Relaxed surfaces of GaNi7O12 (R3)

Miller indices refer to the conventional cell with roughly a = 4.8 Å, c = 26.2 Å. A slab's termination, or an adsorbate's site, needn't be the most stable one. Unless it was free, the lattice is the bulk crystal's, which may come from another functional.

A (0001) slab (2 Ga, 14 Ni and 24 O atoms, net moment 2 μB), relaxed in r2SCAN with the first 20 atoms held:
40
Lattice="4.8645 0 0 -2.4323 4.2128 0 0 0 30.9978" pbc="T T F"
Ni 2.432 1.404 11.396
O -0.696 1.27 12.238
O 1.68 2.975 12.238
O -0.984 4.181 12.238
Ni 0 2.809 13.158
Ni 0 0 13.441
O 0.706 1.467 14.409
O -1.515 2.867 14.409
O 0.808 4.091 14.409
Ga 2.432 1.404 15.181
Ni 0 2.809 15.817
O 1.656 0.16 16.69
O 3.898 1.354 16.69
O 1.743 2.699 16.69
Ni 0 0 17.612
Ni 2.432 1.404 17.875
O 3.377 0.046 18.793
O 0.783 1.266 18.793
O 3.137 2.902 18.793
Ni 0 2.809 19.683
Ni 0 0 7.443
O -0.862 1.552 7.852
O 1.519 2.69 7.852
O -0.657 4.183 7.852
Ni 2.432 1.404 8.824
Ni 0 2.809 8.948
O 3.131 0.066 9.945
O 0.924 1.468 9.945
O 3.242 2.679 9.945
Ni 0 0 10.842
Ni 0 0 20.195
O -0.76 1.536 21.124
O 1.481 2.787 21.124
O -0.722 4.102 21.124
Ni 2.432 1.404 22.118
Ni 0 2.809 22.259
Ga 0 0 23.239
O 0.885 1.551 23.283
O -1.532 2.671 23.283
O 0.647 4.204 23.283

A (10-14) slab (3 Ga, 21 Ni and 36 O atoms, net moment 5.1 μB), relaxed in r2SCAN with the first 20 atoms held:
60
Lattice="4.8645 0 0 0 10.4626 0 0 0 23.3516" pbc="T T F"
O 1.743 4.408 10.544
O 0.808 1.736 10.594
O 0.783 6.952 10.624
O 1.736 9.62 10.585
Ni 0 3.613 10.92
Ni 0 8.837 10.924
Ni 2.432 0.854 11.011
Ni 2.432 6.103 11
O 3.35 2.393 11.626
O 3.898 5.129 11.679
O 3.377 7.607 11.653
O 3.88 10.319 11.684
Ni 0 1.369 12.348
Ni 0 6.635 12.326
Ga 2.432 3.83 12.446
Ni 2.432 9.136 12.399
O 1.68 0.504 12.701
O 1.656 5.771 12.686
O 0.706 3.145 12.807
O 0.704 8.335 12.798
O 4.179 2.205 7.067
O 3.24 4.807 7.122
O 4.158 7.408 7.051
O 3.24 9.996 7.112
Ni 2.548 1.343 7.429
Ni 4.853 3.918 7.47
Ni 2.552 6.582 7.467
Ni 4.833 9.1 7.455
O 0.998 0.17 8.011
O 1.535 2.897 8.041
O 1.031 5.428 8.032
O 1.545 8.108 8.042
Ga 0.036 1.638 8.812
Ni 2.469 4.397 8.762
Ni 0.026 6.922 8.82
Ni 2.469 9.601 8.758
O 4.063 3.505 9.226
O 4.048 8.712 9.225
O 3.174 0.829 9.277
O 3.177 6.065 9.287
O 4.14 1.43 14.073
O 3.254 4.002 14.116
O 4.133 6.658 14.055
O 3.245 9.225 14.093
Ni 2.424 0.574 14.519
Ni 2.399 5.815 14.523
Ni 4.853 3.096 14.595
Ni 4.842 8.341 14.57
O 1.438 2.085 15.319
O 0.921 4.613 15.319
O 1.414 7.31 15.339
O 0.91 9.833 15.281
Ni 4.754 0.893 15.886
Ni 2.471 3.588 15.893
Ga 4.71 6.107 15.881
Ni 2.451 8.841 15.861
O 4.063 2.692 16.227
O 4.061 7.959 16.221
O 3.127 0.05 16.281
O 3.134 5.28 16.368

A (10-17) slab (4 Ga, 28 Ni and 48 O atoms, net moment 5.2 μB), relaxed in r2SCAN with the first 30 atoms held:
80
Lattice="4.8645 0 0 -2.4323 13.2114 0 0 0 25.53" pbc="T T F"
O 1.448 1.018 10.721
O 3.139 4.487 10.919
Ni 2.432 2.653 10.954
O 1.743 8.229 11.214
Ni 2.432 9.984 11.197
O -1.488 11.608 11.422
O 4.113 1.915 11.527
Ni 0 0.07 11.728
Ni 0 7.564 11.79
O 0.808 5.67 11.981
O -0.966 9.229 12.112
Ni 0 10.853 12.331
O 0.704 12.618 12.328
Ni 2.432 4.932 12.619
O 1.736 3.183 12.666
O 3.35 6.58 12.798
O 1.656 10.118 12.911
Ni 0 2.521 13.203
Ga 2.432 8.184 13.202
O 0.783 0.624 13.421
O 3.88 4.153 13.536
O 0.706 7.621 13.734
Ni 0 5.788 13.768
O -0.69 11.363 14.029
Ni 0 13.119 14.012
O 3.377 1.532 14.237
O 1.68 5.05 14.342
Ni 2.432 3.205 14.543
Ni 2.432 10.699 14.605
O 3.24 8.804 14.796
O 3.4 0.123 6.93
O -0.614 10.071 7.002
Ni 0.078 11.698 6.993
Ni 2.636 9.417 7.648
O 1.72 11.062 7.66
O 3.272 7.61 7.83
Ni 2.47 12.765 7.931
O 0.733 1.32 8.064
Ga 2.548 1.065 8.283
Ni 0.011 6.89 8.395
O -0.661 5.165 8.459
O 1.062 8.475 8.507
O -0.772 12.177 8.596
Ni 0.081 10.08 8.91
O 3.284 2.593 9.019
Ni 2.522 4.466 9.016
O 1.529 6.106 9.241
Ni 2.483 7.715 9.51
O 3.946 0.171 9.592
O -1.67 9.477 9.552
Ni 0.007 1.826 9.77
O 0.974 3.45 9.95
O -0.797 7.003 10.196
Ga 0.006 5.082 10.315
Ni -0.032 12.547 10.453
O 0.802 10.714 10.583
O 1.459 12.372 14.95
Ni -0.005 0.789 15.123
O 0.722 2.538 15.146
O -0.736 6.34 15.401
Ni -0.024 8.083 15.462
O 1.621 0.075 15.704
O 0.913 9.732 15.75
Ni 2.411 5.642 16.038
O 3.259 3.739 16.127
Ga -0.063 11.319 16.273
O 1.411 7.296 16.433
O -1.784 10.654 16.503
Ni 2.44 8.91 16.578
O 4.237 1.234 16.777
Ni -0.004 2.982 16.888
O 0.882 4.688 17.117
O -0.803 8.14 17.142
Ni 2.494 0.805 17.312
Ni -0.112 6.316 17.282
O 1.531 2.32 17.759
O 0.363 12.324 17.763
Ni 2.49 3.921 17.889
O 3.139 5.653 17.862
O 3.98 3.166 18.453

A (01-18) slab (4 Ga, 28 Ni and 48 O atoms, net moment 6.4 μB), relaxed in r2SCAN with the first 32 atoms held:
80
Lattice="4.8645 0 0 0 14.2871 0 0 0 23.7006" pbc="T T F"
O 3.137 9.943 10.431
O 1.68 13.613 10.438
O 3.139 2.795 10.473
O 1.656 6.488 10.471
Ni 2.432 1.043 10.618
Ni 2.432 8.199 10.634
Ni 2.432 11.858 10.745
Ni 2.432 4.719 10.751
Ga 0 3.222 11.119
Ni 0 10.42 11.188
Ni 0 6.932 11.295
Ni 0 14.051 11.263
O 0.783 8.657 11.442
O 0.808 1.545 11.455
O 4.175 5.172 11.505
O 4.168 12.273 11.491
O 3.35 0.583 12.211
O 3.377 7.698 12.196
O 1.466 4.115 12.336
O 1.448 11.249 12.295
O 0.704 6.631 13.034
O 4.113 10.301 13.04
O 4.088 3.175 13.074
O 0.706 13.769 13.075
Ni 0 4.886 13.237
Ni 0 12.017 13.221
Ni 0 8.545 13.348
Ni 0 1.406 13.354
Ga 2.432 14.196 13.721
Ni 2.432 7.107 13.791
Ni 2.432 3.62 13.898
Ni 2.432 10.738 13.866
O 1.482 3.61 7.244
O 3.451 7.426 7.184
O 3.316 14.245 7.192
O 1.455 10.722 7.261
O 4.027 2.655 7.84
O 0.668 6.224 7.839
O 4.036 9.837 7.863
O 0.779 13.304 7.853
Ni 4.698 0.803 8.003
Ni 0.029 4.345 8.014
Ni 0.051 11.512 8.047
Ni 4.796 8.044 8.125
Ga 2.387 6.516 8.392
Ni 2.383 13.764 8.644
Ni 2.434 3.111 8.677
Ni 2.413 10.28 8.697
O 1.673 1.31 8.844
O 3.218 4.83 8.811
O 3.203 12.028 8.826
O 1.663 8.532 8.87
O 3.839 0.26 9.675
O 0.986 3.876 9.67
O 0.973 11.035 9.682
O 3.9 7.414 9.757
O 1.715 1.883 14.008
O 3.217 5.343 14.013
O 1.731 8.988 14.001
O 3.233 12.482 14.027
O 0.983 4.426 14.831
O 0.962 11.547 14.798
O 3.856 0.822 14.92
O 3.86 7.988 14.95
O 3.092 3.353 15.685
Ni 2.359 1.599 15.824
O 1.755 6.959 15.827
Ni 2.364 8.73 15.849
O 3.102 10.455 15.787
O 1.79 14.106 15.757
Ni 2.546 5.231 15.856
Ni 2.614 12.373 15.914
Ni 0.032 3.695 16.319
Ga 0.019 10.816 16.258
Ni 0.015 0.097 16.374
Ni 4.84 7.256 16.386
O 0.796 2.02 16.71
O 4.151 5.532 16.739
O 0.79 9.216 16.774
O 4.316 12.557 16.838
